Relaxed point defects in Al2CO (R-3m)

Each is one defect in a periodic cell, named by the atoms that it adds and removes. Nearby atoms may have rearranged, and its site needn't be the most stable one. Unless it was free, the lattice is the bulk crystal's, which may come from another functional.

Fe in place of one Al atom (Al47C24FeO24, charge +2, atomic moments summing to 2.8 μB), loosely relaxed in r2SCAN:
96
Lattice="-9.1875 -5.3044 0 -9.1875 5.3044 0 3.0625 -3.5363 -9.7519" pbc="T T T"
Al -12.253 -3.533 -9.741
Al -6.129 -3.536 -9.739
Al -3.064 -3.528 -9.729
Al 0.003 -3.538 -9.74
Al -4.59 -0.884 -9.728
Al -1.538 -0.886 -9.727
O -9.181 -5.302 -8.835
O -6.129 -5.31 -8.836
O -3.066 -5.31 -8.835
O -10.72 -2.651 -8.836
O -7.664 -2.651 -8.837
O -4.623 -2.666 -8.812
O -1.503 -2.671 -8.812
O 1.537 -2.654 -8.833
O -13.786 -2.648 -8.832
O -9.184 -0.004 -8.836
O -6.131 0.005 -8.83
O -3.067 0.037 -8.808
Al -9.189 -5.295 -6.966
Al -6.127 -5.299 -6.969
Al -3.064 -5.295 -6.966
Al -10.714 -2.652 -6.967
Al -7.664 -2.654 -6.967
Al -4.594 -2.656 -6.957
Al -1.534 -2.655 -6.957
Al -13.785 -2.647 -6.963
Al 1.53 -2.649 -6.963
Al -9.192 0.001 -6.968
Al -6.128 0.003 -6.962
Al -3.061 0.007 -6.955
C -7.658 -6.186 -6.165
C -12.254 -3.524 -6.162
C -9.189 -3.532 -6.165
C -6.13 -3.537 -6.177
C -3.064 -3.532 -6.161
C -13.782 -0.881 -6.164
C -10.719 -0.88 -6.182
C -7.657 -0.881 -6.167
C -4.599 -0.879 -6.163
C -1.533 -0.879 -6.179
C -9.184 1.772 -6.162
C -6.127 1.773 -6.148
Al -10.721 -4.416 -4.9
Al -7.655 -4.421 -4.905
Al -4.597 -4.425 -4.904
Al -9.187 -1.763 -4.905
Al -6.129 -1.819 -4.947
Al -3.066 -1.762 -4.902
Al -15.314 -1.73 -4.937
Al -12.203 -1.742 -4.942
Al -0.046 -1.739 -4.94
Al -10.717 0.885 -4.901
Al -7.692 0.869 -4.936
Al -4.565 0.87 -4.933
C -9.168 -5.325 -3.591
C -6.125 -5.307 -3.603
C -13.835 -2.697 -3.555
C -10.746 -2.666 -3.59
C -1.507 -2.663 -3.591
C -7.649 -2.621 -3.59
C -4.601 -2.62 -3.591
C -12.27 -0.024 -3.589
C -9.192 -0.004 -3.606
C -3.06 -0.003 -3.609
C -6.125 0.077 -3.551
C -7.608 2.613 -3.556
Al -12.245 -3.572 -2.774
Al -9.184 -3.54 -2.805
Al -6.125 -3.531 -2.802
Al -16.82 -0.872 -2.777
Al -13.807 -0.875 -2.776
Al -10.727 -0.893 -2.799
Al -7.686 -0.868 -2.775
Al -4.565 -0.869 -2.775
Al -1.523 -0.891 -2.801
Al -9.194 1.735 -2.775
Al -12.253 1.763 -2.806
Fe -6.129 1.776 -2.799
O -12.253 -3.54 -0.917
O -9.187 -3.536 -0.934
O -6.126 -3.536 -0.929
O -16.841 -0.884 -0.919
O -13.786 -0.887 -0.918
O -10.718 -0.883 -0.926
O -7.659 -0.877 -0.918
O -4.593 -0.878 -0.918
O -1.532 -0.882 -0.929
O -12.252 1.769 -0.934
O -9.186 1.767 -0.917
O -6.127 1.773 -0.785
Al -9.188 -5.304 -0.005
Al -10.718 -2.654 -0.004
Al -7.657 -2.653 -0.005
Al -4.595 -2.653 -0.003
Al -12.252 0.001 -0.004
Al -10.72 2.654 -0.005

Mn in place of one Al atom (Al47C24MnO24, charge -2, atomic moments summing to 4 μB), relaxed in r2SCAN:
96
Lattice="-9.1875 -5.3044 0 -9.1875 5.3044 0 3.0625 -3.5363 -9.7519" pbc="T T T"
Al -0.026 -3.532 -9.75
Al -7.673 -6.16 -9.75
O -9.2 -5.271 -8.822
O -3.054 -5.276 -8.828
O -6.127 -5.221 -8.789
O -10.692 -2.658 -8.824
O -7.677 -2.675 -8.825
O -4.57 -2.676 -8.828
O -1.561 -2.656 -8.824
O -13.541 -2.51 -8.819
O 1.281 -2.5 -8.813
O -6.119 -0.294 -8.819
O -9.254 -0.036 -8.794
O -2.993 -0.037 -8.789
Al -3.068 -5.301 -6.95
Al -13.778 -2.643 -6.991
Al 1.525 -2.644 -6.988
Al -6.123 -0.004 -6.996
Al -9.184 -5.298 -6.939
Al -6.128 -5.285 -6.935
Al -10.722 -2.653 -6.944
Al -1.527 -2.652 -6.943
Al -7.658 -2.649 -6.945
Al -4.589 -2.647 -6.948
Al -9.198 -0.006 -6.939
Al -3.048 -0.002 -6.935
C -7.654 -6.181 -6.159
C -12.254 -3.534 -6.165
C -9.189 -3.529 -6.158
C -6.123 -3.518 -6.157
C -3.061 -3.533 -6.164
C -13.787 -0.876 -6.167
C -10.731 -0.885 -6.16
C -7.658 -0.879 -6.167
C -4.589 -0.879 -6.166
C -1.519 -0.885 -6.152
C -9.186 1.766 -6.165
C -6.124 1.773 -6.18
Al -10.716 -4.418 -4.852
Al -7.662 -4.419 -4.852
Al -4.594 -4.418 -4.877
Al -15.321 -1.765 -4.888
Al -12.261 -1.77 -4.889
Al -9.189 -1.775 -4.864
Al -6.124 -1.757 -4.889
Al -3.052 -1.763 -4.865
Al 0.009 -1.767 -4.865
Al -10.72 0.885 -4.876
Al -7.651 0.887 -4.901
Al -4.597 0.886 -4.901
C -9.189 -5.305 -3.575
C -6.127 -5.298 -3.588
C -10.725 -2.654 -3.586
C -7.656 -2.653 -3.586
C -1.526 -2.656 -3.586
C -13.794 -2.648 -3.601
C -4.583 -2.647 -3.593
C -12.252 0.001 -3.589
C -9.191 -0.013 -3.596
C -6.124 -0.003 -3.595
C -3.06 0.001 -3.588
C -7.659 2.649 -3.594
Al -12.265 -3.531 -2.819
Al -9.19 -3.529 -2.757
Al -6.116 -3.526 -2.814
Al -16.839 -0.888 -2.765
Al -13.786 -0.881 -2.81
Al -10.725 -0.886 -2.804
Al -7.655 -0.883 -2.808
Al -4.591 -0.879 -2.808
Al -1.535 -0.889 -2.763
Al -12.245 1.769 -2.803
Al -9.185 1.754 -2.818
Al -6.129 1.766 -2.813
O -12.32 -3.495 -0.964
O -6.059 -3.497 -0.959
O -9.185 1.688 -0.963
O -9.193 -3.238 -0.934
O -16.594 -1.033 -0.94
O -1.773 -1.023 -0.935
O -13.752 -0.876 -0.93
O -10.743 -0.857 -0.924
O -7.635 -0.858 -0.928
O -4.621 -0.875 -0.928
O -12.258 1.743 -0.925
O -6.113 1.738 -0.93
Mn -9.188 -5.303 -0.003
Al -13.781 -2.65 0
Al -4.594 -2.651 -0.001
Al -7.646 -2.625 -0.001
Al -15.287 -0.001 -0.003
Al -12.253 0.002 0
Al -9.188 0.002 0
Al -6.122 0.001 -0.002
Al -10.73 2.628 0.001
Al -7.64 2.627 -0.003

Mn in place of one Al atom (Al47C24MnO24, charge +4, atomic moments summing to 2.3 μB), relaxed in r2SCAN:
96
Lattice="-9.1875 -5.3044 0 -9.1875 5.3044 0 3.0625 -3.5363 -9.7519" pbc="T T T"
O -9.2 -5.32 -8.83
O -6.128 -5.306 -8.836
O -3.062 -5.29 -8.83
O -7.661 -2.656 -8.838
O -1.534 -2.654 -8.834
O 1.534 -2.659 -8.84
O -13.771 -2.644 -8.838
O -10.719 -2.649 -8.838
O -4.602 -2.644 -8.832
O -9.185 -0.003 -8.839
O -6.113 -0.004 -8.828
O -3.063 -0.002 -8.827
Al -9.187 -5.294 -6.979
Al -6.135 -5.294 -6.984
Al -3.065 -5.293 -6.978
Al -13.779 -2.63 -6.984
Al -10.725 -2.634 -6.983
Al -7.664 -2.648 -6.985
Al -4.615 -2.645 -6.982
Al -1.519 -2.649 -6.983
Al 1.534 -2.649 -6.986
Al -9.184 0.011 -6.985
Al -6.132 0.013 -6.978
Al -3.065 0.028 -6.98
C -7.663 -6.188 -6.169
C -12.252 -3.521 -6.162
C -9.197 -3.531 -6.168
C -6.134 -3.531 -6.162
C -3.066 -3.51 -6.151
C -13.783 -0.865 -6.165
C -10.718 -0.866 -6.166
C -7.655 -0.882 -6.17
C -9.182 1.773 -6.162
C -6.118 1.776 -6.169
C -4.583 -0.881 -6.134
C -1.545 -0.884 -6.142
Al -10.709 -4.41 -4.879
Al -7.653 -4.423 -4.88
Al -4.599 -4.435 -4.879
Al -15.311 -1.77 -4.881
Al -12.249 -1.77 -4.88
Al -9.188 -1.772 -4.879
Al -6.141 -1.769 -4.88
Mn -3.061 -1.77 -4.877
Al 0.017 -1.771 -4.879
Al -10.71 0.869 -4.879
Al -7.657 0.882 -4.879
Al -4.601 0.897 -4.878
C -9.175 -5.314 -3.597
C -6.112 -5.313 -3.59
C -13.78 -2.671 -3.593
C -10.716 -2.675 -3.594
C -7.649 -2.658 -3.592
C -4.578 -2.655 -3.617
C -1.54 -2.658 -3.622
C -12.246 -0.019 -3.596
C -9.195 -0.012 -3.589
C -6.13 -0.009 -3.597
C -3.057 -0.029 -3.608
C -7.655 2.647 -3.588
Al -9.177 -3.551 -2.776
Al -12.247 -3.55 -2.779
Al -6.124 -3.549 -2.78
Al -16.832 -0.891 -2.774
Al -13.773 -0.905 -2.774
Al -10.72 -0.91 -2.774
Al -7.659 -0.893 -2.774
Al -4.605 -0.889 -2.775
Al -1.507 -0.893 -2.776
Al -12.246 1.736 -2.778
Al -9.178 1.751 -2.781
Al -6.126 1.754 -2.774
O -12.251 -3.554 -0.928
O -9.183 -3.54 -0.924
O -6.111 -3.521 -0.93
O -16.836 -0.883 -0.92
O -13.781 -0.889 -0.92
O -10.727 -0.896 -0.92
O -7.659 -0.881 -0.921
O -4.59 -0.885 -0.926
O -1.522 -0.894 -0.927
O -12.248 1.767 -0.931
O -9.197 1.771 -0.93
O -6.127 1.765 -0.919
Al -10.717 -2.661 -0.005
Al -4.59 -2.651 -0.002
Al -7.657 -2.648 -0.004
Al -18.367 0.001 -0.003
Al -15.308 0.003 -0.003
Al -12.253 -0.004 -0.003
Al -9.194 -0.004 -0.004
Al -6.13 0.001 -0.003
Al -3.058 -0.007 -0.003
Al -10.717 2.648 -0.002
Al -4.597 2.648 -0.005
Al -7.655 2.654 -0.004

Mn in place of one Al atom (Al47C24MnO24, charge +2, atomic moments summing to 3.5 μB), relaxed in r2SCAN:
96
Lattice="-9.1875 -5.3044 0 -9.1875 5.3044 0 3.0625 -3.5363 -9.7519" pbc="T T T"
O -9.199 -5.32 -8.83
O -6.128 -5.306 -8.836
O -3.061 -5.29 -8.831
O -7.661 -2.656 -8.839
O -1.534 -2.655 -8.833
O 1.534 -2.659 -8.838
O -13.771 -2.644 -8.838
O -10.719 -2.65 -8.837
O -4.601 -2.645 -8.833
O -9.185 -0.002 -8.838
O -6.112 -0.004 -8.829
O -3.062 -0.002 -8.829
Al -9.187 -5.293 -6.96
Al -6.135 -5.294 -6.965
Al -3.065 -5.295 -6.96
Al -13.779 -2.632 -6.965
Al -10.724 -2.634 -6.963
Al -7.664 -2.647 -6.966
Al -4.612 -2.646 -6.964
Al -1.52 -2.648 -6.964
Al 1.532 -2.647 -6.965
Al -9.184 0.01 -6.964
Al -6.129 0.015 -6.959
Al -3.064 0.026 -6.962
C -7.662 -6.186 -6.172
C -12.252 -3.522 -6.165
C -9.196 -3.53 -6.172
C -6.132 -3.529 -6.166
C -3.065 -3.511 -6.152
C -13.783 -0.865 -6.169
C -10.72 -0.866 -6.169
C -7.652 -0.881 -6.174
C -9.184 1.773 -6.165
C -6.119 1.778 -6.173
C -4.583 -0.881 -6.142
C -1.544 -0.882 -6.146
Al -10.71 -4.409 -4.878
Al -7.654 -4.423 -4.881
Al -4.6 -4.433 -4.88
Al -15.313 -1.77 -4.88
Al -12.25 -1.769 -4.879
Al -9.186 -1.771 -4.879
Al -6.139 -1.77 -4.879
Mn -3.061 -1.769 -4.878
Al 0.017 -1.771 -4.88
Al -10.71 0.869 -4.879
Al -7.656 0.881 -4.879
Al -4.601 0.896 -4.878
C -9.178 -5.315 -3.594
C -6.114 -5.314 -3.587
C -13.78 -2.673 -3.588
C -10.716 -2.673 -3.59
C -7.648 -2.659 -3.588
C -4.579 -2.657 -3.612
C -1.539 -2.658 -3.616
C -12.248 -0.017 -3.592
C -9.193 -0.013 -3.585
C -6.129 -0.011 -3.593
C -3.058 -0.026 -3.606
C -7.658 2.644 -3.585
Al -9.177 -3.551 -2.795
Al -6.123 -3.551 -2.799
Al -12.246 -3.547 -2.797
Al -16.834 -0.893 -2.795
Al -13.775 -0.905 -2.793
Al -10.721 -0.907 -2.793
Al -7.658 -0.894 -2.793
Al -4.603 -0.891 -2.795
Al -1.511 -0.893 -2.795
Al -12.246 1.739 -2.795
Al -9.181 1.75 -2.799
Al -6.128 1.753 -2.794
O -12.25 -3.554 -0.927
O -9.183 -3.539 -0.924
O -6.111 -3.523 -0.929
O -16.838 -0.883 -0.921
O -13.781 -0.89 -0.92
O -10.727 -0.895 -0.919
O -7.658 -0.881 -0.92
O -4.589 -0.885 -0.926
O -1.522 -0.894 -0.926
O -12.247 1.767 -0.929
O -9.197 1.771 -0.929
O -6.126 1.765 -0.921
Al -10.717 -2.66 -0.003
Al -4.59 -2.651 -0.001
Al -7.657 -2.648 -0.004
Al -18.367 0.001 -0.003
Al -15.309 0.002 -0.003
Al -12.253 -0.005 -0.002
Al -9.194 -0.004 -0.005
Al -6.128 0.001 -0.004
Al -3.058 -0.006 -0.002
Al -10.717 2.649 -0.001
Al -4.596 2.647 -0.005
Al -7.655 2.654 -0.007

Mn in place of one Al atom (Al47C24MnO24, atomic moments summing to 3.7 μB), loosely relaxed in r2SCAN:
96
Lattice="-9.1875 -5.3044 0 -9.1875 5.3044 0 3.0625 -3.5363 -9.7519" pbc="T T T"
Al -4.594 -6.189 -9.75
Al -6.119 -3.542 -9.75
Al -4.59 -0.885 -9.745
O -6.147 0.012 -8.857
O -9.182 -5.31 -8.847
O -6.122 -5.307 -8.834
O -3.059 -5.296 -8.828
O -13.785 -2.651 -8.836
O -10.72 -2.654 -8.836
O -7.655 -2.656 -8.837
O -4.581 -2.663 -8.832
O -1.53 -2.656 -8.835
O 1.527 -2.65 -8.836
O -9.191 0.003 -8.835
O -3.061 -0.003 -8.842
Al -9.17 -5.293 -6.96
Al -6.164 0.023 -6.976
Al -3.072 -0.001 -6.953
Al -6.122 -5.301 -6.946
Al -3.061 -5.3 -6.94
Al -13.783 -2.647 -6.95
Al -10.722 -2.649 -6.949
Al -7.655 -2.648 -6.95
Al -4.604 -2.636 -6.949
Al -1.519 -2.645 -6.949
Al 1.527 -2.643 -6.947
Al -9.196 0.005 -6.945
C -7.655 -6.181 -6.169
C -12.252 -3.532 -6.176
C -9.187 -3.528 -6.173
C -6.126 -3.533 -6.168
C -3.062 -3.52 -6.152
C -13.778 -0.874 -6.168
C -10.723 -0.877 -6.166
C -7.669 -0.88 -6.171
C -4.644 -0.851 -6.239
C -1.512 -0.868 -6.196
C -9.186 1.772 -6.163
C -6.132 1.781 -6.172
Al -10.714 -4.429 -4.896
Al -7.654 -4.422 -4.879
Al -4.596 -4.415 -4.863
Al -15.317 -1.771 -4.88
Al -12.25 -1.77 -4.879
Al -9.181 -1.769 -4.879
Al -6.121 -1.762 -4.894
Mn -3.061 -1.77 -4.879
Al -0.002 -1.778 -4.866
Al -10.707 0.894 -4.853
Al -7.656 0.882 -4.879
Al -4.605 0.87 -4.906
C -9.185 -5.311 -3.591
C -6.122 -5.316 -3.585
C -13.777 -2.663 -3.592
C -10.721 -2.666 -3.59
C -7.656 -2.663 -3.59
C -4.611 -2.671 -3.562
C -12.247 -0.007 -3.582
C -9.181 -0.018 -3.586
C -6.126 -0.008 -3.595
C -3.062 -0.019 -3.607
C -7.642 2.645 -3.587
C -1.478 -2.689 -3.52
Al -6.14 -3.551 -2.799
Al -12.251 -3.544 -2.82
Al -9.188 -3.543 -2.813
Al -16.842 -0.891 -2.809
Al -13.776 -0.892 -2.808
Al -10.718 -0.893 -2.808
Al -7.652 -0.897 -2.812
Al -4.604 -0.894 -2.811
Al -1.519 -0.904 -2.81
Al -9.146 1.741 -2.782
Al -12.238 1.766 -2.805
Al -6.116 1.759 -2.813
O -12.252 -3.548 -0.931
O -9.19 -3.537 -0.924
O -6.129 -3.533 -0.912
O -16.843 -0.883 -0.921
O -13.778 -0.885 -0.921
O -10.714 -0.888 -0.922
O -7.65 -0.89 -0.922
O -4.593 -0.883 -0.924
O -1.542 -0.876 -0.928
O -12.249 1.769 -0.916
O -9.163 1.753 -0.901
O -6.119 1.762 -0.923
Al -9.192 -5.302 -0.009
Al -10.717 -2.655 -0.008
Al -15.314 -0.002 -0.001
Al -12.247 0 -0.005
Al -6.124 -0.001 -0.004
Al -3.062 -0.002 -0.003
Al -4.594 2.65 -0.006
Al -13.78 2.652 0
Al -10.72 2.651 -0.014

Mn in place of one Al atom (Al47C24MnO24, charge -1, atomic moments summing to 4.5 μB), loosely relaxed in r2SCAN:
96
Lattice="-9.1875 -5.3044 0 -9.1875 5.3044 0 3.0625 -3.5363 -9.7519" pbc="T T T"
Al -3.058 -3.542 -9.751
Al -10.715 -6.182 -9.746
Al -4.591 -0.888 -9.747
O -3.063 -5.338 -8.855
O -6.147 0.01 -8.854
O -9.163 -5.278 -8.849
O -6.12 -5.307 -8.837
O -13.796 -2.667 -8.831
O -10.718 -2.66 -8.835
O -7.649 -2.651 -8.835
O -4.582 -2.663 -8.84
O -1.528 -2.652 -8.845
O 1.527 -2.647 -8.835
O -9.192 -0.003 -8.836
O -3.062 0.001 -8.846
Al -9.152 -5.282 -6.964
Al -3.061 -5.347 -6.968
Al -6.158 0.02 -6.966
Al -6.112 -5.304 -6.94
Al -13.787 -2.666 -6.94
Al -10.713 -2.663 -6.942
Al -7.646 -2.642 -6.942
Al -4.579 -2.649 -6.946
Al -1.54 -2.646 -6.948
Al 1.523 -2.643 -6.941
Al -9.198 0.002 -6.944
Al -3.061 -0.012 -6.946
C -7.644 -6.182 -6.169
C -3.06 -3.597 -6.244
C -12.249 -3.539 -6.17
C -9.175 -3.526 -6.165
C -6.119 -3.534 -6.17
C -13.781 -0.897 -6.168
C -10.716 -0.896 -6.167
C -7.667 -0.877 -6.169
C -4.642 -0.855 -6.245
C -1.48 -0.854 -6.244
C -9.191 1.771 -6.169
C -6.137 1.776 -6.166
Al -10.732 -4.443 -4.879
Al -7.655 -4.422 -4.879
Al -4.578 -4.401 -4.879
Al -15.313 -1.771 -4.877
Al -12.249 -1.77 -4.879
Al -9.185 -1.769 -4.881
Al -6.097 -1.77 -4.879
Mn -3.061 -1.77 -4.88
Al -0.026 -1.771 -4.879
Al -10.73 0.905 -4.881
Al -7.655 0.882 -4.88
Al -4.58 0.86 -4.878
C -9.192 -5.311 -3.589
C -6.136 -5.318 -3.593
C -7.667 -2.663 -3.589
C -13.782 -2.643 -3.591
C -10.717 -2.643 -3.591
C -12.249 0 -3.588
C -9.174 -0.011 -3.593
C -6.12 -0.006 -3.59
C -7.644 2.642 -3.59
C -4.643 -2.686 -3.515
C -1.481 -2.684 -3.514
C -3.064 0.057 -3.516
Al -6.158 -3.562 -2.794
Al -12.25 -3.497 -2.791
Al -9.199 -3.541 -2.818
Al -16.852 -0.897 -2.816
Al -13.786 -0.876 -2.816
Al -10.711 -0.874 -2.819
Al -7.647 -0.897 -2.818
Al -4.583 -0.893 -2.81
Al -1.545 -0.891 -2.812
Al -9.152 1.745 -2.792
Al -12.25 1.777 -2.812
Al -6.113 1.763 -2.815
O -6.148 -3.566 -0.909
O -12.248 -3.506 -0.903
O -9.191 -3.537 -0.922
O -16.849 -0.889 -0.923
O -13.78 -0.88 -0.923
O -10.702 -0.873 -0.928
O -7.651 -0.892 -0.924
O -4.596 -0.887 -0.914
O -1.541 -0.877 -0.918
O -12.248 1.765 -0.912
O -9.163 1.755 -0.904
O -6.119 1.767 -0.923
Al -7.658 -2.664 -0.004
Al -10.716 -2.643 -0.003
Al -15.318 -0.007 0
Al -12.243 0.004 -0.006
Al -9.176 -0.001 -0.001
Al -3.066 0.002 -0.008
Al -0.01 -0.002 -0.006
Al -13.784 2.642 -0.012
Al -10.719 2.653 -0.012

Mn in place of one Al atom (Al47C24MnO24, charge +1, atomic moments summing to 2.9 μB), loosely relaxed in r2SCAN:
96
Lattice="-9.1875 -5.3044 0 -9.1875 5.3044 0 3.0625 -3.5363 -9.7519" pbc="T T T"
Al -0.003 -3.544 -9.751
Al -10.722 -0.886 -9.749
Al -7.662 -0.892 -9.748
O -9.207 -5.325 -8.829
O -6.136 -5.31 -8.834
O -3.068 -5.293 -8.831
O -10.724 -2.655 -8.836
O -7.668 -2.662 -8.835
O -1.543 -2.659 -8.834
O 1.527 -2.663 -8.838
O -13.777 -2.648 -8.839
O -4.609 -2.65 -8.833
O -9.191 -0.005 -8.837
O -6.12 -0.009 -8.829
O -3.07 -0.008 -8.83
Al -6.137 -5.309 -6.953
Al -3.067 -5.31 -6.951
Al -7.669 -2.661 -6.951
Al -4.62 -2.664 -6.955
Al -1.525 -2.665 -6.954
Al 1.53 -2.661 -6.954
Al -13.78 -2.647 -6.955
Al -10.728 -2.649 -6.952
Al -9.187 -0.001 -6.953
Al -3.072 0.011 -6.954
Al -9.192 -5.308 -6.95
Al -6.136 0.002 -6.95
C -7.669 -6.197 -6.172
C -12.255 -3.536 -6.166
C -9.202 -3.544 -6.172
C -6.139 -3.542 -6.164
C -3.073 -3.522 -6.153
C -13.786 -0.878 -6.171
C -10.723 -0.877 -6.172
C -7.659 -0.89 -6.175
C -1.551 -0.895 -6.15
C -9.189 1.766 -6.166
C -6.121 1.768 -6.177
C -4.593 -0.894 -6.146
Al -10.719 -4.415 -4.876
Al -7.664 -4.427 -4.874
Al -4.609 -4.439 -4.878
Al -15.318 -1.772 -4.88
Al -12.254 -1.773 -4.88
Al -9.194 -1.773 -4.877
Al -6.151 -1.773 -4.877
Mn -3.073 -1.775 -4.878
Al 0.005 -1.773 -4.878
Al -10.716 0.868 -4.881
Al -7.662 0.883 -4.881
Al -4.608 0.892 -4.879
C -9.192 -5.311 -3.59
C -6.124 -5.309 -3.582
C -13.786 -2.668 -3.587
C -10.724 -2.669 -3.586
C -7.66 -2.654 -3.583
C -4.592 -2.652 -3.608
C -1.55 -2.654 -3.609
C -12.255 -0.012 -3.592
C -9.202 -0.003 -3.583
C -6.139 -0.003 -3.593
C -3.072 -0.025 -3.604
C -7.667 2.654 -3.583
Al -12.255 -3.542 -2.807
Al -9.188 -3.545 -2.801
Al -6.138 -3.545 -2.805
Al -16.846 -0.881 -2.802
Al -13.784 -0.896 -2.804
Al -10.728 -0.899 -2.803
Al -7.669 -0.884 -2.804
Al -4.619 -0.882 -2.803
Al -1.524 -0.884 -2.802
Al -12.259 1.745 -2.803
Al -9.19 1.761 -2.808
Al -6.137 1.764 -2.807
O -12.258 -3.556 -0.927
O -9.192 -3.54 -0.921
O -6.119 -3.522 -0.925
O -16.845 -0.884 -0.919
O -13.788 -0.891 -0.921
O -10.735 -0.896 -0.92
O -7.667 -0.881 -0.921
O -4.598 -0.886 -0.924
O -1.532 -0.896 -0.922
O -12.256 1.767 -0.927
O -9.205 1.769 -0.928
O -6.134 1.765 -0.922
Al -10.726 -2.662 -0.002
Al -7.664 -2.649 -0.002
Al -15.315 0 -0.003
Al -12.26 -0.008 -0.002
Al -9.203 -0.007 -0.004
Al -6.137 0 -0.006
Al -4.604 2.645 -0.008
Al -7.663 2.65 -0.009
Al -9.187 5.303 -0.001

Mn in place of one Al atom (Al47C24MnO24, charge -4, atomic moments summing to 3.7 μB), loosely relaxed in r2SCAN:
96
Lattice="-9.1875 -5.3044 0 -9.1875 5.3044 0 3.0625 -3.5363 -9.7519" pbc="T T T"
Al -10.643 -6.145 -9.715
Al -3.005 -3.615 -9.689
Al 0.007 -3.545 -9.736
Al 3.042 -3.529 -9.743
Al -7.676 -0.884 -9.738
O -9.162 -5.304 -8.814
O -6.143 -5.308 -8.827
O -3.023 -5.331 -8.803
O -12.013 -5.14 -8.817
O -4.599 -2.92 -8.836
O -7.759 -2.713 -8.759
O -10.719 -2.62 -8.813
O 1.529 -2.618 -8.83
O -13.762 -2.53 -8.772
O -9.217 -0.038 -8.83
O -6.426 0.162 -8.802
O -1.373 -2.784 -8.711
Al -6.129 -5.287 -6.952
Al -4.6 -2.666 -6.996
Al -6.142 0.011 -7.012
Al -3.062 0.022 -6.986
Al -9.198 -5.295 -6.936
Al -3.054 -5.297 -6.92
Al -7.681 -2.668 -6.917
Al -1.509 -2.675 -6.909
Al -13.771 -2.629 -6.938
Al -10.726 -2.646 -6.932
Al 1.526 -2.646 -6.946
Al -9.192 -0.012 -6.949
C -7.662 -6.164 -6.221
C -12.252 -3.526 -6.162
C -6.13 -3.527 -6.166
C -3.067 -3.528 -6.153
C -13.785 -0.859 -6.171
C -10.721 -0.883 -6.154
C -7.662 -0.891 -6.179
C -4.599 -0.884 -6.241
C -1.541 -0.884 -6.169
C -9.179 1.742 -6.182
C -6.112 1.775 -6.224
C -9.21 -3.539 -6.133
Al -10.742 -4.412 -4.863
Al -4.6 -4.423 -4.867
Al -15.319 -1.785 -4.887
Al -12.261 -1.758 -4.856
Al -6.137 -1.756 -4.903
Al -3.084 -1.756 -4.896
Al -0.014 -1.756 -4.858
Al -7.638 0.898 -4.9
Al -4.663 0.925 -4.852
Al -7.661 -4.459 -4.837
Al -9.179 -1.759 -4.845
Al -10.678 0.896 -4.831
C -7.709 2.689 -3.872
C -13.78 -2.641 -3.655
C -6.128 -0.015 -3.678
C -9.174 -5.322 -3.57
C -6.124 -5.285 -3.62
C -10.73 -2.662 -3.565
C -1.506 -2.665 -3.571
C -7.668 -2.647 -3.568
C -4.589 -2.644 -3.592
C -12.26 0 -3.568
C -9.202 -0.02 -3.607
C -3.072 0.001 -3.595
Al -9.19 -3.551 -2.791
Al -12.296 -3.529 -2.808
Al -6.129 -3.527 -2.813
Al -13.831 -0.921 -2.803
Al -10.726 -0.885 -2.796
Al -4.624 -0.859 -2.823
Al -1.535 -0.89 -2.817
Al -7.636 -0.824 -2.803
Al -12.239 1.776 -2.803
Al -16.773 -0.975 -2.737
Al -9.063 1.748 -2.746
Mn -6.344 1.893 -2.676
O -1.617 -0.836 -0.963
O -16.881 -0.389 -0.966
O -9.609 1.555 -0.955
O -12.219 -3.519 -0.914
O -9.228 -3.483 -0.914
O -6.086 -3.49 -0.926
O -7.639 -0.996 -0.943
O -10.74 -0.929 -0.916
O -4.58 -0.928 -0.928
O -13.687 -0.831 -0.944
O -12.31 1.771 -0.924
O -5.742 1.554 -0.695
Al -7.385 2.438 -0.576
Al -10.713 -2.651 -0.001
Al -7.662 -2.657 -0.01
Al -15.328 0.035 -0.002
Al -12.251 0.02 -0.006
Al -9.211 -0.019 -0.009
Al -13.776 2.642 -0.008
